Relaxed structures: P21/c Ba2Bi2O5(100) on R-3m NaLuS2(10-14)

2 cells of Ba2Bi2O5(100) on 3 of NaLuS2(10-14), with [010] along [20-2-1]; the film is strained by +5.0% and −4.5% in the plane and −0.4% along its normal. The learned potential PET-MAD placed the film on the substrate, for up to three pairs of terminations. DFT then relaxed up to 6 Å on each side of the interface, with the rest of the substrate held and the rest of the film rigid, and the same atoms of each slab alone.

The interface (24 Ba, 24 Bi, 21 Lu, 21 Na, 60 O and 42 S atoms), relaxed in r2SCAN+rVV10:
192
Lattice="0 7.9165 0 -11.5945 0 0 0 0 53.76" pbc="T T F"
S -9.658 6.633 6.944
S -5.793 6.633 6.944
S -1.929 6.633 6.944
Na -11.59 4.527 7.061
Na -7.726 4.527 7.061
Na -3.861 4.527 7.061
S -9.66 2.329 7.172
S -5.795 2.329 7.172
S -1.93 2.329 7.172
Lu -11.592 0.44 7.272
Lu -7.728 0.44 7.272
Lu -3.863 0.44 7.272
S -11.593 0.579 9.842
S -7.728 0.579 9.842
S -3.864 0.579 9.842
Lu -9.661 2.466 9.845
Lu -5.797 2.466 9.845
Lu -1.932 2.466 9.845
Na -9.662 6.378 9.825
Na -5.797 6.378 9.825
Na -1.933 6.378 9.825
S -7.729 4.301 9.941
S -3.864 4.301 9.941
S 0 4.301 9.941
S -9.662 2.478 12.54
S -5.797 2.478 12.54
S -1.932 2.478 12.54
Na -7.73 0.369 12.628
Na -3.865 0.369 12.628
Na 0 0.369 12.628
Lu -7.73 4.328 12.628
Lu -3.865 4.328 12.628
Lu 0 4.328 12.628
S -9.662 6.177 12.716
S -5.797 6.177 12.716
S -1.932 6.177 12.716
S -7.73 4.365 15.304
S -3.865 4.365 15.304
S 0 4.365 15.304
Na -9.662 2.256 15.393
Na -5.797 2.256 15.393
Na -1.932 2.256 15.393
Lu -9.662 6.214 15.393
Lu -5.797 6.214 15.393
Lu -1.932 6.214 15.393
S -7.73 0.148 15.481
S -3.865 0.148 15.481
S 0 0.148 15.481
S -9.662 6.252 18.069
S -5.797 6.252 18.069
S -1.932 6.252 18.069
Lu -7.73 0.185 18.157
Lu -3.865 0.185 18.157
Lu 0 0.185 18.157
S -9.662 2.034 18.245
S -5.797 2.034 18.245
S -1.932 2.034 18.245
Na -7.73 4.143 18.157
Na -3.865 4.143 18.157
Na 0 4.143 18.157
S -11.578 0.216 20.844
S -7.755 0.208 20.84
S -3.872 0.221 20.795
Lu -5.842 2.059 20.911
Lu -1.909 2.054 20.894
S -3.877 3.935 20.869
Na -1.905 6.039 20.938
Lu -9.659 2.11 20.997
Na -9.656 5.964 20.959
Na -5.844 6.023 20.954
S -0.005 3.916 21.086
S -7.73 3.909 21.167
Lu -3.862 4.048 23.381
S -2.069 2.103 23.534
Na -3.885 7.829 23.522
S -5.702 2.037 23.559
Na -7.776 7.716 23.583
Na -11.557 7.762 23.602
S -9.68 2.026 23.706
Lu -0.144 3.976 23.869
S -2.014 5.813 23.899
S -5.73 5.765 23.963
Lu -7.607 3.907 24.051
S -9.659 5.636 24.409
O -0.485 3.555 25.895
O -6.994 3.489 26.039
Bi -4.683 3.252 26.472
Bi -1.426 1.274 26.643
Bi -7.374 1.139 26.698
Bi -10.124 3.179 26.709
O -5.562 1.719 27.653
O -2.845 2.389 27.702
O -1.679 7.47 27.932
O -11.414 1.832 27.951
O -4.687 4.68 27.959
O -7.265 7.348 27.984
O -10.308 4.715 28.107
Ba -1.443 4.811 28.113
O -8.562 1.965 28.213
Ba -7.365 4.822 28.312
Ba -4.393 7.256 28.307
Ba -10.127 7.327 28.36
Ba -4.281 3.408 30.235
Ba -7.211 0.747 30.292
Ba -1.422 0.73 30.265
Ba -10.125 3.331 30.303
O -4.298 0.723 30.607
O -7.175 3.41 30.634
O -1.403 3.434 30.581
O -8.685 6.038 30.554
O -2.911 5.986 30.566
O -5.782 6.053 30.593
O -0.015 6.101 30.599
O -10.149 0.724 30.667
Bi -7.009 5.019 31.924
Bi -1.212 5.019 31.924
Bi -9.907 7.016 31.92
Bi -4.109 7.016 31.92
O -8.088 0.086 32.869
O -2.291 0.086 32.869
O -10.988 4.038 32.867
O -5.191 4.038 32.867
Bi -6.258 1.062 33.807
Bi -0.461 1.062 33.807
Bi -9.158 3.059 33.813
Bi -3.361 3.059 33.813
O -8.981 4.691 35.098
O -3.183 4.691 35.098
O -6.077 7.347 35.094
O -0.28 7.347 35.094
O -10.34 1.999 35.172
O -4.543 1.999 35.172
O -7.438 2.125 35.167
O -1.641 2.125 35.167
Ba -6.017 4.716 35.489
Ba -0.22 4.716 35.489
Ba -8.915 7.324 35.485
Ba -3.118 7.324 35.485
Ba -5.957 0.756 37.427
Ba -0.159 0.756 37.427
Ba -8.857 3.365 37.429
Ba -3.06 3.365 37.429
O -7.435 5.958 37.741
O -1.638 5.958 37.741
O -10.334 6.081 37.747
O -4.536 6.081 37.747
O -8.795 0.732 37.816
O -2.998 0.732 37.816
O -5.9 3.388 37.818
O -0.103 3.388 37.818
Bi -11.516 5.019 39.106
Bi -5.718 5.019 39.106
Bi -8.616 7.016 39.102
Bi -2.819 7.016 39.102
O -9.697 4.038 40.048
O -3.9 4.038 40.048
O -6.797 0.086 40.05
O -1 0.086 40.05
Bi -10.765 1.062 40.988
Bi -4.968 1.062 40.988
Bi -7.868 3.059 40.995
Bi -2.071 3.059 40.995
O -6.174 2.12 42.335
O -0.377 2.12 42.335
O -7.643 4.694 42.27
O -1.846 4.694 42.27
O -10.597 7.374 42.299
O -4.8 7.374 42.299
O -9.068 2.048 42.364
O -3.271 2.048 42.364
Ba -10.519 4.719 42.678
Ba -4.722 4.719 42.678
Ba -7.668 7.324 42.699
Ba -1.87 7.324 42.699
Ba -7.587 3.323 44.535
Ba -1.789 3.323 44.535
Ba -10.423 0.864 44.668
Ba -4.625 0.864 44.668
O -9.163 6.168 44.798
O -3.366 6.168 44.798
O -7.425 0.725 45.018
O -1.628 0.725 45.018
O -10.315 3.464 45.039
O -4.518 3.464 45.039
O -6.401 5.61 45.179
O -0.604 5.61 45.179
Bi -10.356 5.28 46.24
Bi -4.559 5.28 46.24
Bi -7.348 7.12 46.412
Bi -1.551 7.12 46.412
O -11.128 7.465 46.792
O -5.331 7.465 46.792

The strained slab of P21/c Ba2Bi2O5(100) alone (24 Ba, 24 Bi and 60 O atoms), relaxed in r2SCAN+rVV10:
108
Lattice="0 7.9165 0 -11.5945 0 0 0 0 34.56" pbc="T T F"
O -6.696 3.499 6.95
O -0.899 3.5 6.951
Bi -10.466 3.179 7.334
Bi -4.669 3.18 7.334
Bi -7.439 1.315 7.514
Bi -1.643 1.316 7.514
O -11.401 1.66 8.568
O -5.604 1.662 8.569
O -10.377 4.701 8.726
O -4.58 4.702 8.726
O -7.478 7.416 8.726
O -1.684 7.417 8.726
O -8.655 2.199 8.936
O -2.858 2.201 8.936
Ba -7.387 4.823 9.078
Ba -1.589 4.824 9.078
Ba -10.213 7.29 9.204
Ba -4.418 7.289 9.204
Ba -10.136 3.367 11.046
Ba -4.338 3.367 11.045
Ba -7.278 0.755 11.073
Ba -1.48 0.754 11.072
O -7.212 3.417 11.438
O -1.414 3.417 11.438
O -8.739 6.009 11.372
O -2.941 6.01 11.372
O -5.832 6.067 11.396
O -0.035 6.067 11.396
O -10.161 0.734 11.473
O -4.364 0.734 11.473
Bi -7.039 5.019 12.746
Bi -1.242 5.019 12.746
Bi -9.937 7.016 12.742
Bi -4.14 7.016 12.742
O -8.118 0.086 13.691
O -2.321 0.086 13.691
O -11.018 4.038 13.689
O -5.221 4.038 13.689
Bi -6.289 1.061 14.629
Bi -0.491 1.061 14.629
Bi -9.189 3.059 14.635
Bi -3.392 3.059 14.635
O -9.011 4.691 15.92
O -3.214 4.691 15.92
O -6.108 7.347 15.916
O -0.311 7.347 15.916
O -10.371 1.999 15.994
O -4.574 1.999 15.994
O -7.469 2.125 15.989
O -1.672 2.125 15.989
Ba -6.048 4.716 16.312
Ba -0.251 4.716 16.312
Ba -8.945 7.324 16.307
Ba -3.148 7.324 16.307
Ba -5.987 0.755 18.249
Ba -0.19 0.755 18.249
Ba -8.888 3.365 18.251
Ba -3.091 3.365 18.251
O -8.826 0.732 18.638
O -3.028 0.732 18.638
O -5.931 3.388 18.64
O -0.133 3.388 18.64
O -7.465 5.958 18.563
O -1.668 5.958 18.563
O -10.364 6.081 18.569
O -4.567 6.081 18.569
Bi -11.546 5.019 19.928
Bi -5.749 5.019 19.928
Bi -8.647 7.016 19.924
Bi -2.85 7.016 19.924
O -6.828 0.086 20.872
O -1.031 0.086 20.872
O -9.728 4.038 20.87
O -3.931 4.038 20.87
Bi -10.796 1.061 21.81
Bi -4.998 1.061 21.81
Bi -7.898 3.059 21.817
Bi -2.101 3.059 21.817
O -7.674 4.694 23.092
O -1.877 4.694 23.092
O -10.628 7.373 23.121
O -4.831 7.373 23.121
O -9.099 2.047 23.186
O -3.302 2.047 23.186
O -6.205 2.119 23.157
O -0.407 2.119 23.157
Ba -10.55 4.718 23.5
Ba -4.752 4.718 23.5
Ba -7.698 7.324 23.521
Ba -1.901 7.324 23.521
Ba -7.617 3.322 25.357
Ba -1.82 3.322 25.357
Ba -10.453 0.864 25.491
Ba -4.656 0.864 25.491
O -9.194 6.168 25.62
O -3.396 6.168 25.62
O -7.456 0.725 25.84
O -1.659 0.725 25.84
O -10.346 3.464 25.861
O -4.548 3.464 25.861
O -6.432 5.609 26.001
O -0.634 5.609 26.001
Bi -10.387 5.28 27.062
Bi -4.589 5.28 27.062
Bi -7.379 7.12 27.234
Bi -1.582 7.12 27.234
O -11.159 7.465 27.614
O -5.362 7.465 27.614
